Relaxed structures from a DFT study of Sn on In's site in free-standing monolayer InSe

They can include metastable forms and reference structures, such as a clean host or a free molecule. Learned potentials proposed many of the starting structures, and made any amorphous part.

A slab (In71Se72Sn, charge +1), relaxed in HSE06:
144
Lattice="24.2335 0 0 -12.1167 20.9868 0 0 0 21" pbc="T T F"
Se 4.058 2.343 7.822
Se 20.175 2.343 7.821
Se -2.024 5.846 7.844
Se 2.024 5.845 7.845
Se -8.066 16.312 7.844
Se 8.067 16.312 7.843
Se 12.117 16.301 7.821
Se -6.043 19.817 7.845
Se 6.043 19.817 7.843
Se 8.086 2.332 7.862
Se 12.116 2.331 7.865
Se 16.147 2.332 7.861
Se 0 2.376 7.858
Se 6.063 5.836 7.862
Se 10.099 5.831 7.866
Se 14.135 5.831 7.865
Se 18.171 5.837 7.861
Se -4.04 9.332 7.864
Se 0 9.332 7.86
Se 4.04 9.332 7.864
Se 8.077 9.327 7.865
Se 12.117 9.326 7.865
Se 16.156 9.328 7.864
Se -6.055 12.822 7.864
Se -2.018 12.826 7.863
Se 2.018 12.826 7.862
Se 6.055 12.822 7.863
Se 10.094 12.818 7.861
Se 14.141 12.818 7.861
Se -4.035 16.321 7.86
Se 0 16.322 7.863
Se 4.034 16.32 7.858
Se -10.059 19.799 7.859
Se -2.015 19.82 7.864
Se 2.015 19.82 7.863
Se 10.059 19.799 7.858
In 0.001 0 8.901
In 4.087 0.027 9.084
In 8.091 0.002 9.115
In 12.117 0.003 9.122
In 16.143 0.002 9.114
In 20.146 0.027 9.082
In 2.067 3.526 9.083
In 6.076 3.508 9.108
In 10.104 3.502 9.121
In 14.129 3.502 9.12
In 18.157 3.509 9.107
In 22.167 3.526 9.082
In -4.047 7.006 9.115
In 0 7.005 9.105
In 4.047 7.006 9.115
In 8.085 7 9.121
In 12.117 6.996 9.122
In 16.149 7 9.12
In -2.02 10.497 9.118
In 2.02 10.497 9.118
In 6.061 10.492 9.122
In 10.098 10.485 9.12
In 14.136 10.485 9.12
In 18.173 10.492 9.122
In -8.073 13.979 9.115
In -4.035 13.989 9.118
In 0 13.991 9.119
In 4.036 13.989 9.117
In 8.073 13.979 9.114
In 12.117 13.97 9.107
In 10.097 17.434 9.082
In 14.137 17.434 9.082
In -6.05 17.484 9.105
In -2.016 17.487 9.118
In 2.016 17.487 9.117
In 6.05 17.484 9.103
Sn 0.001 0.001 11.79
In 4.087 0.04 11.876
In 8.083 0.003 11.917
In 12.117 0.002 11.922
In 16.151 0.003 11.916
In 20.148 0.04 11.874
In 2.077 3.519 11.876
In 6.077 3.509 11.911
In 10.104 3.502 11.921
In 14.13 3.501 11.92
In 18.156 3.509 11.91
In 22.155 3.519 11.874
In 0 6.999 11.903
In 4.044 6.999 11.917
In 8.084 6.999 11.921
In 12.117 6.996 11.923
In 16.15 6.999 11.921
In 20.19 6.999 11.916
In -6.06 10.493 11.922
In -2.019 10.495 11.918
In 2.019 10.495 11.918
In 6.06 10.493 11.922
In 10.097 10.486 11.92
In 14.136 10.486 11.921
In -4.037 13.99 11.918
In 0 13.991 11.919
In 4.038 13.99 11.917
In 8.078 13.986 11.916
In 12.117 13.97 11.91
In 16.156 13.986 11.917
In 10.109 17.429 11.874
In 14.125 17.428 11.874
In -6.055 17.488 11.903
In -2.018 17.488 11.918
In 2.018 17.488 11.917
In 6.055 17.487 11.902
Se 0 2.268 13.058
Se -10.153 19.853 13.058
Se 10.154 19.854 13.058
Se 4.044 2.335 13.17
Se 8.077 2.332 13.172
Se 12.117 2.331 13.179
Se 16.156 2.331 13.17
Se 20.19 2.334 13.169
Se -2.01 5.811 13.162
Se 2.011 5.811 13.162
Se 6.058 5.829 13.172
Se 10.097 5.83 13.178
Se 14.137 5.829 13.177
Se 18.176 5.829 13.171
Se -4.036 9.323 13.173
Se 0 9.318 13.168
Se 4.036 9.324 13.173
Se 8.077 9.328 13.178
Se 12.117 9.328 13.177
Se 16.156 9.328 13.178
Se -6.061 12.83 13.173
Se -2.02 12.825 13.174
Se 2.021 12.825 13.173
Se 6.061 12.83 13.172
Se 10.097 12.826 13.17
Se 14.136 12.826 13.171
Se -8.09 16.341 13.162
Se -4.047 16.328 13.168
Se 0 16.324 13.173
Se 4.048 16.328 13.167
Se 8.09 16.341 13.161
Se 12.116 16.318 13.169
Se -6.079 19.822 13.163
Se -2.024 19.821 13.174
Se 2.025 19.821 13.173
Se 6.08 19.823 13.161

A slab (In71Se72Sn, net moment 1 μB), relaxed in HSE06:
144
Lattice="24.2335 0 0 -12.1167 20.9868 0 0 0 21" pbc="T T F"
Se -9.989 19.775 7.636
Se 9.988 19.774 7.634
Se 12.117 16.308 7.741
Se 8.073 2.335 7.821
Se 12.117 2.332 7.822
Se 16.159 2.335 7.821
Se 4.019 2.351 7.849
Se 20.214 2.351 7.847
Se 6.053 5.826 7.826
Se 10.094 5.826 7.819
Se 14.139 5.826 7.818
Se 18.181 5.826 7.825
Se -4.028 9.309 7.824
Se 0 9.307 7.837
Se 4.028 9.309 7.825
Se 8.071 9.317 7.811
Se 12.117 9.317 7.802
Se 16.162 9.317 7.81
Se -6.044 12.806 7.797
Se -2.014 12.811 7.816
Se 2.014 12.811 7.816
Se 6.044 12.806 7.798
Se 10.09 12.81 7.779
Se 14.143 12.81 7.779
Se -8.047 16.292 7.764
Se -4.023 16.313 7.795
Se 0 16.317 7.81
Se 4.023 16.312 7.794
Se 8.047 16.291 7.763
Se -6.033 19.821 7.794
Se -2.013 19.821 7.812
Se 2.013 19.821 7.812
Se 6.033 19.82 7.793
Se 0 2.274 7.882
Se -2.007 5.792 7.879
Se 2.007 5.792 7.879
In 12.116 20.772 8.908
In -8.07 13.973 9.036
In 8.07 13.973 9.037
In 12.117 13.983 9.014
In -10.081 17.49 8.957
In -6.049 17.48 9.033
In 6.049 17.48 9.032
In 10.08 17.49 8.956
In -8.077 20.968 9.018
In 8.077 20.968 9.016
In 8.086 0 9.067
In 12.117 -0.001 9.073
In 16.147 0 9.066
In -1.992 3.458 9.147
In 1.991 3.458 9.148
In 6.058 3.499 9.085
In 10.096 3.497 9.075
In 14.138 3.497 9.074
In 18.175 3.499 9.084
In 0 6.988 9.116
In 4.035 6.982 9.091
In 8.075 6.991 9.074
In 12.117 6.992 9.067
In 16.159 6.991 9.073
In 20.198 6.983 9.09
In -6.051 10.482 9.064
In -2.016 10.484 9.081
In 2.017 10.484 9.081
In 6.051 10.482 9.065
In 10.096 10.487 9.051
In 14.137 10.487 9.05
In -4.035 13.984 9.057
In 0 13.986 9.067
In 4.035 13.984 9.056
In -2.017 17.486 9.061
In 2.017 17.486 9.061
In 4.032 0.01 11.822
In 20.202 0.011 11.819
In 10.099 10.496 11.85
In 14.134 10.496 11.85
In -8.084 13.998 11.835
In 8.084 13.998 11.835
In 12.117 13.987 11.813
In -6.065 17.489 11.831
In 6.065 17.49 11.83
In 10.113 17.498 11.756
In 14.122 17.497 11.757
In 8.075 0.004 11.866
In 12.117 0 11.872
In 16.159 0.005 11.865
Sn 0.003 0.159 11.873
In 6.06 3.505 11.883
In 10.096 3.498 11.874
In 14.137 3.498 11.874
In 18.173 3.506 11.882
In -4.051 7.016 11.888
In 0 7.02 11.914
In 4.051 7.016 11.888
In 8.079 6.998 11.873
In 12.117 6.996 11.866
In 16.154 6.998 11.873
In -6.063 10.505 11.863
In -2.022 10.504 11.881
In 2.022 10.505 11.881
In 6.064 10.505 11.864
In -4.044 13.999 11.856
In 0 13.998 11.866
In 4.044 13.999 11.856
In -2.022 17.492 11.86
In 2.023 17.492 11.86
In -1.995 3.53 11.955
In 1.994 3.53 11.956
Se 12.117 16.339 13.031
Se 4.043 2.315 13.125
Se 8.078 2.33 13.13
Se 12.117 2.332 13.126
Se 16.155 2.33 13.13
Se 20.19 2.315 13.124
Se 6.066 5.835 13.14
Se 10.1 5.832 13.125
Se 14.134 5.832 13.125
Se 18.168 5.835 13.139
Se 8.084 9.337 13.115
Se 12.117 9.334 13.109
Se 16.15 9.337 13.114
Se -4.05 9.351 13.134
Se 4.05 9.352 13.134
Se -6.07 12.842 13.107
Se -2.025 12.843 13.121
Se 2.026 12.843 13.121
Se 6.071 12.843 13.106
Se 10.105 12.836 13.089
Se 14.129 12.836 13.088
Se -8.106 16.344 13.062
Se -4.052 16.333 13.104
Se 0 16.332 13.115
Se 4.053 16.333 13.104
Se 8.107 16.345 13.062
Se -10.132 19.819 13.062
Se -6.083 19.82 13.089
Se -2.025 19.821 13.12
Se 2.025 19.821 13.12
Se 6.084 19.821 13.088
Se 10.135 19.822 13.059
Se -2.037 5.877 13.167
Se 2.037 5.877 13.167
Se 0 9.359 13.15
Se -0.001 2.506 13.366

A slab (In71Se72Sn, net moment 1 μB), relaxed in HSE06:
144
Lattice="24.2335 0 0 -12.1167 20.9868 0 0 0 21" pbc="T T F"
Se 12.115 2.332 7.848
Se 16.153 2.333 7.844
Se 0 2.4 7.786
Se 6.059 5.829 7.85
Se 10.097 5.829 7.847
Se 14.134 5.83 7.844
Se 18.173 5.831 7.844
Se -4.04 9.332 7.843
Se 0 9.331 7.847
Se 4.04 9.33 7.846
Se 8.077 9.326 7.849
Se 12.116 9.326 7.845
Se 16.155 9.328 7.846
Se -6.056 12.823 7.845
Se -2.02 12.826 7.846
Se 2.019 12.825 7.846
Se 6.055 12.821 7.844
Se 10.098 12.823 7.846
Se 14.136 12.824 7.847
Se -4.037 16.322 7.849
Se -0.001 16.322 7.846
Se 4.034 16.32 7.844
Se 8.069 16.31 7.846
Se -10.045 19.791 7.798
Se -2.018 19.82 7.846
Se 2.013 19.82 7.843
Se 6.043 19.819 7.845
Se 10.028 19.781 7.765
Se 4.038 2.33 7.862
Se 8.078 2.332 7.85
Se 20.195 2.334 7.851
Se -2.024 5.841 7.851
Se 2.024 5.839 7.855
Se -8.073 16.316 7.856
Se 12.12 16.323 7.855
Se -6.05 19.82 7.858
In 12.097 20.984 8.969
In 8.086 0.001 9.106
In 12.116 0 9.101
In 16.145 0.001 9.099
In -2.012 3.503 9.09
In 2.01 3.502 9.096
In 6.062 3.5 9.107
In 10.097 3.499 9.102
In 14.134 3.499 9.099
In 18.17 3.501 9.098
In -4.046 7.004 9.1
In 0 7.001 9.102
In 4.044 7.003 9.105
In 8.079 6.995 9.102
In 12.116 6.995 9.1
In 16.153 6.996 9.099
In -6.059 10.494 9.1
In -2.021 10.495 9.1
In 2.02 10.494 9.101
In 6.058 10.493 9.102
In 10.098 10.492 9.1
In 14.135 10.492 9.1
In -8.075 13.982 9.103
In -4.039 13.989 9.101
In 0 13.991 9.099
In 4.038 13.989 9.099
In 8.074 13.981 9.101
In 12.117 13.986 9.101
In -10.09 17.493 9.098
In -6.054 17.486 9.105
In -2.018 17.489 9.101
In 2.017 17.489 9.099
In 6.053 17.486 9.096
In 10.087 17.493 9.082
In -8.079 20.978 9.102
In 8.076 20.976 9.08
In 8.092 0.001 11.904
In 12.119 0 11.9
In 16.146 0.002 11.898
In 20.178 -0.001 11.882
In -2.027 3.518 11.892
In 2.024 3.517 11.899
In 6.064 3.501 11.906
In 10.098 3.5 11.902
In 14.135 3.5 11.899
In 18.168 3.502 11.897
In -4.047 7.006 11.899
In 0 7.002 11.901
In 4.046 7.006 11.903
In 8.08 6.995 11.902
In 12.116 6.995 11.899
In 16.153 6.995 11.898
In -6.058 10.493 11.899
In -2.02 10.495 11.899
In 2.021 10.495 11.9
In 6.059 10.494 11.901
In 10.099 10.491 11.9
In 14.135 10.491 11.899
In -8.072 13.978 11.902
In -4.038 13.989 11.9
In 0.001 13.991 11.898
In 4.04 13.991 11.898
In 8.075 13.982 11.9
In 12.117 13.983 11.9
In -10.08 17.472 11.901
In -6.051 17.484 11.904
In -2.016 17.489 11.901
In 2.02 17.49 11.898
In 6.055 17.487 11.895
In 10.088 17.476 11.885
In -8.056 20.979 11.905
Sn 0.023 0.005 12.009
Se 4.036 2.331 13.15
Se 20.195 2.33 13.138
Se 8.074 16.317 13.147
Se 12.115 16.325 13.143
Se 6.051 19.821 13.146
Se 8.081 2.333 13.159
Se 12.118 2.332 13.153
Se 16.154 2.333 13.153
Se -0.005 2.423 13.221
Se -2.026 5.843 13.152
Se 2.024 5.844 13.155
Se 6.061 5.832 13.159
Se 10.099 5.83 13.156
Se 14.135 5.83 13.154
Se 18.172 5.831 13.153
Se -4.04 9.333 13.157
Se 0 9.332 13.155
Se 4.041 9.335 13.158
Se 8.078 9.328 13.154
Se 12.117 9.326 13.155
Se 16.155 9.327 13.152
Se -6.053 12.819 13.158
Se -2.017 12.825 13.153
Se 2.02 12.827 13.153
Se 6.055 12.823 13.157
Se 10.098 12.823 13.155
Se 14.136 12.821 13.156
Se -8.067 16.308 13.156
Se -4.033 16.32 13.156
Se 0.002 16.322 13.153
Se 4.038 16.323 13.152
Se -10.01 19.767 13.235
Se -6.04 19.817 13.158
Se -2.011 19.819 13.159
Se 2.017 19.819 13.156
Se 10.037 19.788 13.196

A slab (In71Se72Sn, net moment 1 μB), relaxed in HSE06:
144
Lattice="24.2335 0 0 -12.1167 20.9868 0 0 0 21" pbc="T T F"
Se 9.976 19.751 7.656
Se 8.055 16.289 7.836
Se 6.018 19.819 7.837
Se 8.06 2.331 7.941
Se 12.101 2.333 7.912
Se 16.143 2.339 7.877
Se 0.004 2.352 7.902
Se 20.199 2.355 7.868
Se -2.016 5.837 7.916
Se 6.048 5.815 7.941
Se 10.086 5.823 7.92
Se 14.127 5.83 7.899
Se 18.172 5.839 7.886
Se -4.035 9.333 7.898
Se 0.002 9.323 7.917
Se 4.034 9.312 7.92
Se 8.07 9.313 7.911
Se 12.113 9.319 7.898
Se 16.156 9.327 7.895
Se -6.05 12.825 7.898
Se -2.019 12.825 7.908
Se 2.014 12.816 7.901
Se 6.05 12.805 7.886
Se 10.096 12.811 7.876
Se 14.143 12.818 7.885
Se -8.068 16.321 7.914
Se -4.041 16.327 7.917
Se -0.011 16.323 7.901
Se 4.019 16.312 7.862
Se 12.138 16.316 7.866
Se -10.072 19.812 7.894
Se -2.035 19.825 7.921
Se 1.998 19.824 7.887
Se 4.021 2.322 7.983
Se 2.018 5.808 7.959
Se -6.076 19.83 7.958
In 10.076 17.5 9.035
In 11.985 20.903 9.004
In 8.076 20.963 9.036
In 16.143 0.002 9.124
In 14.13 3.498 9.15
In 18.168 3.5 9.125
In 16.152 6.995 9.147
In 10.094 10.488 9.149
In 14.134 10.49 9.146
In 4.039 13.99 9.136
In 8.073 13.979 9.123
In 12.115 13.984 9.123
In 16.158 13.981 9.15
In -10.097 17.49 9.147
In 2.018 17.49 9.136
In 6.048 17.483 9.089
In 8.073 0 9.194
In 12.11 0 9.163
In -2.018 3.496 9.153
In 1.994 3.477 9.229
In 6.051 3.493 9.212
In 10.089 3.496 9.18
In -0.002 6.997 9.182
In 4.036 6.991 9.194
In 8.071 6.99 9.18
In 12.111 6.993 9.16
In 20.188 7.002 9.151
In -6.058 10.493 9.15
In -2.019 10.494 9.163
In 2.02 10.492 9.168
In 6.054 10.487 9.162
In -4.038 13.991 9.162
In 0.002 13.992 9.157
In -6.057 17.486 9.182
In -2.02 17.49 9.169
In -8.107 20.974 9.225
In 20.254 0.022 11.838
In 10.146 17.53 11.836
In 16.181 0.008 11.922
In 14.138 3.499 11.949
In 18.169 3.505 11.923
In -4.05 7.016 11.949
In 16.153 6.996 11.946
In -6.057 10.494 11.949
In 10.098 10.494 11.948
In 14.135 10.491 11.945
In -8.066 13.972 11.948
In 4.051 14.004 11.935
In 8.098 14.01 11.921
In 12.12 13.982 11.922
In -10.071 17.457 11.949
In 2.036 17.494 11.936
In 6.078 17.5 11.886
In 12.134 0 11.962
Sn 0.192 0.114 11.976
In -2.033 3.538 11.955
In 1.999 3.518 12.035
In 6.052 3.494 12.011
In 10.096 3.497 11.98
In -0.004 7.013 11.98
In 4.045 7.012 11.993
In 8.076 6.995 11.979
In 12.115 6.995 11.959
In -2.018 10.5 11.962
In 2.025 10.504 11.967
In 6.066 10.509 11.961
In -4.033 13.99 11.962
In 0.009 13.997 11.956
In -6.046 17.477 11.98
In -2.007 17.489 11.968
In -8.07 20.96 12.031
In -4.022 20.984 11.993
Se 8.127 16.375 13.123
Se 6.127 19.837 13.124
Se 10.209 19.885 13.095
Se 8.084 2.33 13.248
Se 12.127 2.331 13.216
Se 16.165 2.331 13.189
Se 20.188 2.314 13.156
Se 6.06 5.836 13.248
Se 10.102 5.833 13.227
Se 14.139 5.829 13.206
Se 18.172 5.826 13.195
Se -2.04 5.859 13.219
Se -4.043 9.338 13.213
Se 0.003 9.348 13.226
Se 8.082 9.338 13.215
Se 12.117 9.331 13.205
Se 16.155 9.327 13.2
Se 4.049 9.353 13.228
Se -6.052 12.817 13.213
Se -2.009 12.832 13.214
Se 2.038 12.844 13.206
Se 10.102 12.834 13.188
Se 14.131 12.825 13.195
Se 6.079 12.856 13.191
Se -8.065 16.291 13.216
Se -4.021 16.316 13.226
Se 0.025 16.33 13.206
Se 4.073 16.343 13.174
Se 12.099 16.327 13.154
Se -1.992 19.817 13.229
Se 2.056 19.824 13.192
Se 4.025 2.324 13.262
Se -0.058 2.452 13.344
Se 2.018 5.864 13.252
Se -10.026 19.712 13.335
Se -6.03 19.803 13.251

A slab (In71Se72Sn, charge -1), relaxed in HSE06:
144
Lattice="24.2335 0 0 -12.1167 20.9868 0 0 0 21" pbc="T T F"
Se -9.946 19.76 7.404
Se 9.934 19.756 7.387
Se 10.085 12.8 7.636
Se 14.148 12.8 7.636
Se -8.023 16.267 7.607
Se 8.022 16.267 7.606
Se 12.117 16.312 7.588
Se 8.057 2.341 7.725
Se 12.116 2.335 7.72
Se 16.175 2.342 7.726
Se 6.038 5.815 7.741
Se 10.089 5.823 7.714
Se 14.144 5.823 7.714
Se 18.194 5.816 7.741
Se -4.013 9.285 7.732
Se 4.012 9.285 7.733
Se 8.063 9.306 7.698
Se 12.116 9.309 7.679
Se 16.17 9.306 7.698
Se -6.03 12.787 7.672
Se -2.008 12.794 7.713
Se 2.008 12.794 7.713
Se 6.03 12.787 7.673
Se -4.013 16.307 7.671
Se 0 16.312 7.697
Se 4.013 16.307 7.671
Se -6.03 19.828 7.68
Se -2.013 19.825 7.7
Se 2.012 19.825 7.701
Se 6.027 19.829 7.678
Se 3.971 2.37 7.82
Se 20.26 2.371 7.818
Se 0 9.275 7.77
Se -0.002 2.154 7.927
Se -1.987 5.734 7.879
Se 1.985 5.733 7.88
In -10.06 17.523 8.769
In 10.058 17.526 8.764
In 10.094 10.488 8.921
In 14.139 10.488 8.921
In -8.064 13.968 8.895
In -4.033 13.98 8.936
In 4.034 13.98 8.936
In 8.064 13.969 8.896
In 12.116 13.994 8.856
In -6.053 17.478 8.895
In -2.018 17.487 8.943
In 2.018 17.487 8.944
In 6.052 17.479 8.894
In 12.104 20.496 8.919
In -8.128 20.937 8.887
In 8.127 20.937 8.881
In 8.079 -0.002 8.959
In 16.154 -0.001 8.959
In 6.036 3.488 9.011
In 10.086 3.493 8.97
In 14.146 3.494 8.971
In 18.196 3.489 9.011
In -4.022 6.962 9.02
In 4.02 6.961 9.021
In 8.063 6.983 8.971
In 12.116 6.989 8.954
In 16.169 6.983 8.971
In -6.04 10.47 8.951
In -2.013 10.471 8.994
In 2.013 10.471 8.994
In 6.04 10.47 8.951
In 0 13.982 8.959
In -0.001 20.984 8.964
In -0.001 6.968 9.096
In -1.93 3.393 9.198
In 1.926 3.392 9.199
In -10.118 17.55 11.571
In 10.126 17.564 11.566
In 3.993 0 11.7
In 20.247 0.003 11.695
In -6.066 10.518 11.748
In 6.067 10.52 11.749
In 10.1 10.506 11.719
In 14.132 10.506 11.72
In -8.088 14.013 11.692
In -4.049 14.008 11.735
In 4.051 14.01 11.736
In 8.091 14.019 11.693
In 12.116 14.007 11.652
In -6.077 17.493 11.694
In -2.025 17.498 11.742
In 2.028 17.499 11.743
In 6.081 17.495 11.693
In 8.066 0.006 11.755
In 12.118 0 11.762
In 16.17 0.007 11.756
Sn 0.022 0.294 11.809
In 6.036 3.501 11.806
In 10.088 3.496 11.77
In 14.144 3.496 11.77
In 18.196 3.502 11.806
In -4.055 7.036 11.813
In 4.053 7.035 11.814
In 8.074 6.997 11.77
In 12.116 6.998 11.752
In 16.158 6.997 11.77
In -2.025 10.515 11.794
In 2.025 10.515 11.794
In 0.001 14.007 11.757
In 0 7.034 11.893
In -1.913 3.532 12.022
In 1.909 3.531 12.024
Se 12.116 16.362 12.835
Se 10.113 12.85 12.943
Se 14.121 12.849 12.942
Se -8.121 16.35 12.905
Se 8.129 16.359 12.903
Se 10.15 19.817 12.944
Se 4.046 2.289 13.046
Se 8.08 2.327 13.031
Se 12.116 2.332 13.016
Se 16.153 2.328 13.031
Se 20.185 2.289 13.045
Se 10.103 5.835 13.015
Se 14.129 5.835 13.016
Se 8.091 9.347 12.995
Se 12.116 9.342 12.982
Se 16.142 9.348 12.995
Se -4.067 9.385 13.044
Se 4.068 9.385 13.044
Se -6.081 12.858 12.981
Se -2.031 12.866 13.013
Se 2.033 12.866 13.013
Se 6.084 12.861 12.981
Se -4.059 16.342 12.978
Se 0.001 16.344 12.999
Se 4.062 16.344 12.977
Se -10.128 19.796 12.954
Se -6.089 19.817 12.956
Se -2.025 19.822 13.007
Se 2.028 19.823 13.007
Se 6.096 19.82 12.954
Se 6.074 5.842 13.054
Se 18.158 5.842 13.054
Se -2.07 5.946 13.133
Se 2.067 5.945 13.135
Se 0 9.404 13.083
Se -0.005 2.755 13.613

A slab (In71Se72Sn, charge -1), relaxed in HSE06:
144
Lattice="24.2335 0 0 -12.1167 20.9868 0 0 0 21" pbc="T T F"
Se -9.936 19.756 7.403
Se 9.932 19.753 7.388
Se 10.085 12.799 7.643
Se 14.148 12.799 7.644
Se -8.023 16.266 7.614
Se 8.023 16.265 7.612
Se 12.117 16.311 7.595
Se 8.058 2.339 7.735
Se 12.115 2.333 7.728
Se 16.173 2.339 7.729
Se 6.039 5.812 7.749
Se 10.089 5.821 7.722
Se 14.143 5.821 7.72
Se 18.193 5.814 7.744
Se -4.014 9.283 7.735
Se 4.014 9.281 7.737
Se 8.064 9.303 7.705
Se 12.116 9.307 7.687
Se 16.168 9.304 7.703
Se -6.031 12.786 7.678
Se -2.009 12.792 7.715
Se 2.008 12.792 7.715
Se 6.031 12.785 7.678
Se -4.013 16.305 7.677
Se 0 16.31 7.701
Se 4.012 16.304 7.674
Se -6.027 19.826 7.688
Se -2.013 19.823 7.708
Se 2.011 19.823 7.706
Se 6.025 19.825 7.682
Se 3.973 2.366 7.825
Se 20.259 2.367 7.819
Se 0 9.272 7.772
Se 0 2.144 7.93
Se -1.987 5.73 7.878
Se 1.987 5.728 7.881
In -10.06 17.524 8.775
In 10.059 17.527 8.771
In 10.093 10.487 8.928
In 14.139 10.487 8.927
In -8.064 13.968 8.902
In -4.034 13.978 8.941
In 4.033 13.978 8.94
In 8.064 13.968 8.902
In 12.116 13.993 8.864
In -6.053 17.476 8.903
In -2.018 17.484 8.95
In 2.018 17.485 8.948
In 6.052 17.476 8.898
In 12.11 20.485 8.917
In -8.125 20.934 8.893
In 8.126 20.933 8.883
In 6.035 3.485 9.019
In 10.086 3.491 8.98
In 14.146 3.491 8.977
In 18.196 3.486 9.012
In 4.019 6.957 9.026
In 8.063 6.981 8.978
In 12.116 6.987 8.961
In 16.169 6.982 8.975
In 20.213 6.958 9.022
In -6.041 10.468 8.955
In -2.013 10.469 8.995
In 2.013 10.469 8.996
In 6.04 10.468 8.957
In 0 13.98 8.962
In -4.037 20.982 8.968
In 0 20.982 8.971
In 4.037 20.983 8.963
In -0.001 6.964 9.095
In -1.928 3.388 9.195
In 1.925 3.386 9.201
In -10.119 17.553 11.578
In 10.126 17.565 11.573
In 3.994 -0.001 11.707
In 20.246 0.003 11.696
In 10.1 10.504 11.727
In 14.133 10.504 11.726
In -8.088 14.012 11.699
In -4.049 14.006 11.74
In 4.05 14.007 11.739
In 8.091 14.017 11.699
In 12.116 14.006 11.659
In -6.076 17.491 11.701
In -2.025 17.496 11.749
In 2.028 17.496 11.747
In 6.079 17.493 11.697
In 8.067 0.004 11.765
In 16.17 0.005 11.76
Sn 0.016 0.297 11.803
In 6.036 3.499 11.814
In 10.089 3.494 11.779
In 14.144 3.494 11.776
In 18.194 3.501 11.807
In -4.053 7.032 11.814
In 4.051 7.031 11.818
In 8.074 6.995 11.777
In 12.116 6.996 11.759
In 16.158 6.995 11.774
In -6.066 10.516 11.752
In -2.024 10.512 11.795
In 2.025 10.512 11.796
In 6.067 10.517 11.754
In 0.001 14.004 11.76
In 0.001 20.985 11.77
In 0 7.031 11.892
In -1.912 3.529 12.021
In 1.908 3.527 12.026
Se 12.115 16.363 12.842
Se 10.112 12.848 12.95
Se 14.121 12.848 12.949
Se -8.122 16.35 12.913
Se 8.128 16.358 12.907
Se 10.15 19.821 12.946
Se 8.08 2.326 13.04
Se 12.117 2.33 13.024
Se 16.153 2.326 13.036
Se 20.185 2.289 13.045
Se 10.103 5.833 13.023
Se 14.13 5.833 13.021
Se 8.09 9.346 13.001
Se 12.116 9.341 12.989
Se 16.143 9.345 12.999
Se -4.066 9.381 13.046
Se 4.066 9.382 13.047
Se -6.081 12.855 12.985
Se -2.03 12.862 13.016
Se 2.032 12.862 13.016
Se 6.083 12.859 12.985
Se -4.058 16.339 12.984
Se 0.002 16.34 13.003
Se 4.062 16.341 12.982
Se -10.136 19.804 12.956
Se -6.09 19.815 12.965
Se -2.024 19.819 13.015
Se 2.029 19.82 13.012
Se 6.097 19.819 12.957
Se 4.045 2.288 13.053
Se 6.073 5.84 13.061
Se 18.16 5.841 13.057
Se -2.067 5.94 13.135
Se 2.064 5.94 13.138
Se 0 9.4 13.084
Se -0.006 2.741 13.612
